Relaxed structures: Immm RbO(011) on R-3c Al2O3(01-12)

5 cells of RbO(011) on 4 of Al2O3(01-12), with [01-1] along [2-1-10]; the film is strained by +3.2% and −1.2% in the plane and −0.9% along its normal. The learned potential PET-MAD placed the film on the substrate, for up to three pairs of terminations. DFT then relaxed up to 6 Å on each side of the interface, with the rest of the substrate held and the rest of the film rigid, and the same atoms of each slab alone.

The interface (80 Al, 160 O and 40 Rb atoms), relaxed in r2SCAN+rVV10:
280
Lattice="-9.4981 0 0 -4.7491 -10.229 0 0 0 48" pbc="T T F"
O -11.106 -9.212 6.774
O -6.357 -9.212 6.774
O -10.264 -6.654 6.775
O -5.515 -6.654 6.775
O -11.106 -4.097 6.774
O -6.357 -4.097 6.774
O -5.515 -1.54 6.775
O -0.766 -1.54 6.775
Al -9.633 -10.106 7.182
Al -4.884 -10.106 7.182
Al -11.737 -7.549 7.182
Al -6.988 -7.549 7.182
Al -9.633 -4.992 7.182
Al -4.884 -4.992 7.182
Al -6.988 -2.434 7.182
Al -2.239 -2.434 7.182
O -13.317 -8.632 7.688
O -8.568 -8.632 7.688
O -8.053 -6.075 7.688
O -3.304 -6.075 7.688
O -8.568 -3.517 7.688
O -3.819 -3.517 7.688
O -8.053 -0.961 7.688
O -3.304 -0.961 7.688
Al -11.89 -9.755 8.463
Al -7.141 -9.755 8.463
Al -9.48 -7.197 8.464
Al -4.731 -7.197 8.464
Al -7.141 -4.64 8.463
Al -2.392 -4.64 8.463
Al -9.48 -2.083 8.464
Al -4.731 -2.083 8.464
O -11.137 -7.938 8.913
O -6.388 -7.938 8.913
O -10.233 -5.38 8.914
O -5.484 -5.38 8.914
O -6.388 -2.823 8.913
O -1.639 -2.823 8.913
O -5.484 -0.265 8.914
O -0.735 -0.265 8.914
O -12.609 -9.668 10.189
O -7.86 -9.668 10.189
O -8.762 -7.111 10.19
O -4.013 -7.111 10.19
O -7.86 -4.553 10.189
O -3.111 -4.553 10.189
O -8.762 -1.997 10.19
O -4.013 -1.997 10.19
Al -11.872 -7.881 10.575
Al -7.122 -7.881 10.575
Al -9.499 -5.324 10.576
Al -4.75 -5.324 10.576
Al -7.122 -2.767 10.575
Al -2.373 -2.767 10.575
Al -9.499 -0.209 10.576
Al -4.75 -0.209 10.576
O -10.418 -8.996 11.283
O -5.669 -8.996 11.283
O -10.953 -6.438 11.283
O -6.203 -6.438 11.283
O -10.418 -3.881 11.283
O -5.669 -3.881 11.283
O -6.203 -1.324 11.283
O -1.454 -1.324 11.283
Al -11.873 -10.111 11.991
Al -7.124 -10.111 11.991
Al -9.498 -7.553 11.991
Al -4.749 -7.553 11.991
Al -7.124 -4.996 11.991
Al -2.375 -4.996 11.991
Al -9.498 -2.439 11.991
Al -4.749 -2.439 11.991
O -12.6 -8.32 12.346
O -7.851 -8.32 12.346
O -8.771 -5.763 12.346
O -4.022 -5.763 12.346
O -7.851 -3.206 12.346
O -3.102 -3.206 12.346
O -8.771 -0.649 12.346
O -4.022 -0.649 12.346
O -11.145 -10.023 13.692
O -6.396 -10.023 13.692
O -10.225 -7.466 13.692
O -5.476 -7.466 13.692
O -11.145 -4.909 13.692
O -6.396 -4.909 13.692
O -10.225 -2.352 13.692
O -5.476 -2.352 13.692
Al -11.873 -8.233 14.047
Al -7.124 -8.233 14.047
Al -9.498 -5.676 14.047
Al -4.749 -5.676 14.047
Al -7.124 -3.119 14.047
Al -2.375 -3.119 14.047
Al -9.498 -0.561 14.047
Al -4.749 -0.561 14.047
O -13.327 -9.348 14.755
O -8.578 -9.348 14.755
O -8.044 -6.791 14.755
O -3.295 -6.791 14.755
O -8.578 -4.234 14.755
O -3.829 -4.234 14.755
O -8.044 -1.676 14.755
O -3.295 -1.676 14.755
Al -9.498 -7.906 15.463
Al -4.749 -7.906 15.463
Al -11.873 -5.348 15.463
Al -7.124 -5.348 15.463
Al -9.498 -2.791 15.463
Al -4.749 -2.791 15.463
Al -7.124 -0.234 15.463
Al -2.374 -0.234 15.463
O -11.145 -8.673 15.818
O -6.396 -8.673 15.818
O -10.225 -6.116 15.818
O -5.476 -6.116 15.818
O -11.145 -3.558 15.818
O -6.396 -3.558 15.818
O -5.476 -1.001 15.818
O -0.727 -1.001 15.818
O -8.771 -7.818 17.164
O -4.022 -7.818 17.164
O -7.851 -5.261 17.164
O -3.102 -5.261 17.164
O -8.771 -2.704 17.164
O -4.022 -2.704 17.164
O -7.851 -0.147 17.164
O -3.102 -0.147 17.164
Al -11.873 -8.586 17.519
Al -7.124 -8.586 17.519
Al -9.498 -6.028 17.519
Al -4.749 -6.028 17.519
Al -7.124 -3.471 17.519
Al -2.375 -3.471 17.519
Al -9.498 -0.914 17.519
Al -4.749 -0.914 17.519
O -10.418 -9.702 18.215
O -5.669 -9.702 18.213
O -10.952 -7.145 18.214
O -6.203 -7.145 18.214
O -10.419 -4.588 18.217
O -5.669 -4.587 18.212
O -6.203 -2.03 18.214
O -1.454 -2.031 18.213
Al -9.496 -8.26 18.924
Al -4.748 -8.262 18.925
Al -11.873 -5.706 18.928
Al -7.124 -5.703 18.923
Al -9.498 -3.146 18.926
Al -4.747 -3.147 18.924
Al -7.124 -0.589 18.927
Al -2.376 -0.592 18.922
O -12.604 -9.028 19.318
O -7.855 -9.031 19.316
O -8.766 -6.47 19.317
O -4.015 -6.474 19.319
O -7.855 -3.913 19.317
O -3.107 -3.918 19.318
O -8.764 -1.358 19.32
O -4.017 -1.359 19.316
O -10.227 -8.203 20.592
O -5.477 -8.211 20.594
O -11.151 -5.656 20.603
O -6.384 -5.647 20.586
O -10.226 -3.095 20.596
O -5.48 -3.092 20.593
O -6.398 -0.533 20.597
O -1.641 -0.541 20.589
Al -7.129 -8.954 21.034
Al -11.879 -8.943 21.039
Al -9.499 -6.388 21.037
Al -4.732 -6.392 21.041
Al -7.131 -3.821 21.037
Al -2.381 -3.847 21.039
Al -9.484 -1.273 21.043
Al -4.748 -1.278 21.035
O -13.313 -10.065 21.811
O -8.564 -10.075 21.797
O -12.807 -7.515 21.818
O -8.053 -7.513 21.793
O -8.563 -4.954 21.797
O -3.816 -4.957 21.815
O -8.054 -2.393 21.816
O -3.31 -2.406 21.797
Al -9.596 -8.589 22.318
Al -4.872 -8.592 22.332
Al -7.01 -6.029 22.293
Al -9.609 -3.473 22.328
Al -4.862 -3.479 22.328
Al -7.01 -0.9 22.347
Al -2.264 -0.94 22.309
Al -11.76 -6.042 22.369
O -11.086 -9.47 22.723
O -6.354 -9.494 22.723
O -10.262 -6.928 22.74
O -5.536 -6.927 22.723
O -11.092 -4.369 22.723
O -6.349 -4.368 22.733
O -10.274 -1.813 22.736
O -5.525 -1.809 22.726
Rb -11.096 -8.411 25.425
Rb -6.356 -6.369 25.517
Rb -11.077 -4.275 25.532
Rb -6.373 -2.372 25.464
Rb -1.575 -0.208 25.505
O -3.442 -6.356 25.851
O -3.474 -2.248 25.936
O -8.196 -0.266 25.874
O -8.231 -8.402 25.989
O -8.269 -4.351 26.026
O -12.026 -6.368 27.046
O -7.24 -0.247 27.035
O -7.228 -8.416 27.114
O -7.255 -4.337 27.138
O -2.528 -2.258 27.107
Rb -4.308 -8.426 27.564
Rb -9.107 -6.395 27.621
Rb -4.336 -4.318 27.583
Rb -9.079 -2.264 27.607
Rb -4.358 -0.223 27.584
Rb -7.103 -8.424 29.898
Rb -11.868 -6.373 29.884
Rb -7.105 -4.337 29.908
Rb -2.364 -2.278 29.892
Rb -7.109 -0.243 29.887
O -4.188 -8.409 30.39
O -8.937 -6.363 30.39
O -4.188 -4.317 30.39
O -8.937 -2.271 30.39
O -4.188 -0.226 30.39
O -12.748 -8.44 31.58
O -7.999 -6.394 31.58
O -3.25 -4.348 31.58
O -7.999 -2.303 31.58
O -3.25 -0.257 31.58
Rb -9.827 -8.416 32.083
Rb -5.078 -6.37 32.083
Rb -9.827 -4.324 32.083
Rb -5.078 -2.278 32.083
Rb -0.329 -0.233 32.083
Rb -12.648 -8.443 34.391
Rb -7.899 -6.398 34.391
Rb -3.15 -4.352 34.391
Rb -7.899 -2.306 34.391
Rb -3.15 -0.26 34.391
O -9.718 -8.409 34.892
O -4.969 -6.363 34.892
O -9.718 -4.317 34.892
O -4.968 -2.271 34.892
O -0.22 -0.226 34.892
O -8.78 -8.44 36.082
O -4.031 -6.394 36.082
O -8.78 -4.348 36.082
O -4.031 -2.303 36.082
O -8.78 -0.257 36.082
Rb -5.859 -8.416 36.585
Rb -10.608 -6.37 36.585
Rb -5.859 -4.324 36.585
Rb -1.11 -2.278 36.585
Rb -5.859 -0.233 36.585
Rb -8.687 -8.447 38.902
Rb -3.938 -6.401 38.902
Rb -8.687 -4.355 38.902
Rb -3.938 -2.309 38.902
Rb -8.687 -0.264 38.902
O -5.781 -8.446 39.412
O -10.53 -6.401 39.412
O -5.781 -4.355 39.412
O -10.53 -2.309 39.412
O -5.781 -0.263 39.412
O -4.806 -8.438 40.575
O -9.556 -6.392 40.575
O -4.806 -4.346 40.575
O -9.556 -2.3 40.575
O -4.806 -0.254 40.575
Rb -11.347 -8.438 41.104
Rb -6.598 -6.392 41.104
Rb -11.347 -4.346 41.104
Rb -6.598 -2.301 41.104
Rb -1.849 -0.255 41.104

The strained slab of Immm RbO(011) alone (40 O and 40 Rb atoms), relaxed in r2SCAN+rVV10:
80
Lattice="-9.4981 0 0 -4.7491 -10.229 0 0 0 28.8" pbc="T T F"
Rb -11.156 -8.414 6.546
Rb -6.405 -6.367 6.548
Rb -11.152 -4.322 6.549
Rb -6.408 -2.277 6.548
Rb -1.654 -0.231 6.548
O -8.204 -8.413 7.086
O -3.456 -6.367 7.087
O -8.209 -4.322 7.089
O -3.455 -2.276 7.087
O -8.207 -0.23 7.087
O -7.197 -8.414 8.214
O -11.947 -6.368 8.215
O -7.2 -4.322 8.216
O -2.449 -2.276 8.215
O -7.198 -0.231 8.214
Rb -4.315 -8.413 8.753
Rb -9.064 -6.37 8.753
Rb -4.314 -4.321 8.752
Rb -9.065 -2.275 8.755
Rb -4.314 -0.229 8.752
Rb -7.11 -8.416 11.056
Rb -11.859 -6.369 11.056
Rb -7.11 -4.324 11.056
Rb -2.361 -2.278 11.056
Rb -7.11 -0.232 11.056
O -4.19 -8.401 11.552
O -8.939 -6.355 11.552
O -4.19 -4.309 11.552
O -8.939 -2.264 11.552
O -4.19 -0.218 11.552
O -12.751 -8.432 12.742
O -8.001 -6.386 12.742
O -3.252 -4.34 12.742
O -8.001 -2.295 12.742
O -3.252 -0.249 12.742
Rb -9.829 -8.408 13.245
Rb -5.08 -6.362 13.245
Rb -9.83 -4.316 13.245
Rb -5.08 -2.271 13.245
Rb -0.331 -0.225 13.245
Rb -12.65 -8.435 15.553
Rb -7.901 -6.39 15.553
Rb -3.152 -4.344 15.553
Rb -7.901 -2.298 15.553
Rb -3.152 -0.252 15.553
O -9.72 -8.401 16.054
O -4.971 -6.355 16.054
O -9.72 -4.309 16.054
O -4.971 -2.264 16.054
O -0.222 -0.218 16.054
O -8.782 -8.432 17.244
O -4.033 -6.386 17.244
O -8.782 -4.34 17.244
O -4.033 -2.295 17.244
O -8.782 -0.249 17.244
Rb -5.861 -8.408 17.747
Rb -10.61 -6.362 17.747
Rb -5.861 -4.316 17.747
Rb -1.112 -2.271 17.747
Rb -5.861 -0.225 17.747
Rb -8.689 -8.439 20.064
Rb -3.94 -6.393 20.064
Rb -8.689 -4.347 20.064
Rb -3.94 -2.301 20.064
Rb -8.689 -0.256 20.064
O -5.783 -8.438 20.574
O -10.532 -6.393 20.574
O -5.783 -4.347 20.574
O -10.532 -2.301 20.574
O -5.783 -0.255 20.574
O -4.809 -8.43 21.738
O -9.558 -6.384 21.738
O -4.809 -4.338 21.738
O -9.558 -2.292 21.738
O -4.809 -0.247 21.738
Rb -11.349 -8.43 22.267
Rb -6.6 -6.384 22.267
Rb -11.349 -4.339 22.267
Rb -6.6 -2.293 22.267
Rb -1.851 -0.247 22.267
